Crystal record: CaCu5As4 (P-3m1)

This crystal was built from CaMg5As4 (P-3m1; itself a constructed crystal) by replacing Mg by Cu.

The geometry is from r2SCAN (VASP, 500 eV cutoff) under symmetry constraints. Values from PBEsol (VASP) and the machine-learned potential PET-MAD-S 1.6 follow a separate relaxation.

Computing times, on virtual CPUs of a shared Intel Xeon server
Method | k-points | One run
r2SCAN (VASP) | 8×8×2 | not given
r2SCAN (GPAW) | 8×8×2 | 7.2 min on 6 CPUs
PBEsol (VASP) | 8×8×2 | not given
MVS (VASP) | 8×8×2 | not given
PET-MAD-S 1.6 | n/a | under 1 s on 1 CPU
One run is the wall time to compute the 10-atom cell from scratch, at fixed geometry with those k-points, plus any analysis of its bands, orbitals and charges, which differs between methods.

A machine-learned potential finds that this structure, once disturbed, distorts and gains at least 37 meV per atom. The density of states is a broadened average over interpolated bands, and can be 20% or more from the value at the Fermi level itself.

The crystal is trigonal (P-3m1). Its primitive cell in extended XYZ format, in Å:
10
Lattice="-2.0639 3.5747 0 -2.0639 -3.5747 0 0 0 11.7606" pbc="T T T"
Cu 0 0 5.88
Cu -2.064 -1.192 2.157
Cu -2.064 1.192 9.603
Cu -2.064 -1.192 7.481
Cu -2.064 1.192 4.28
Ca 0 0 0
As -2.064 -1.192 4.663
As -2.064 1.192 7.098
As -2.064 -1.192 9.9
As -2.064 1.192 1.861

Property | Method and value
Formation energy (eV/atom) | r2SCAN gives −0.191, PBEsol gives −0.144, PET-MAD-S 1.6 gives −0.186
Volume per atom (Å³) | r2SCAN gives 17.35, PBEsol gives 16.99, PET-MAD-S 1.6 gives 17.33
Density of states at E_F (states/eV per atom) | r2SCAN gives 0.45, PBEsol gives 0.40

It has no band gap in r2SCAN, and the states at the Fermi level are mainly As p and Cu d. Local-orbital BLYP in the program SIESTA disagrees on the volume per atom, giving 18.90 Å³.

At 0 K, PET-MAD-S 1.6 finds it unstable, with imaginary vibration at the zone centre (down to 46i cm⁻¹).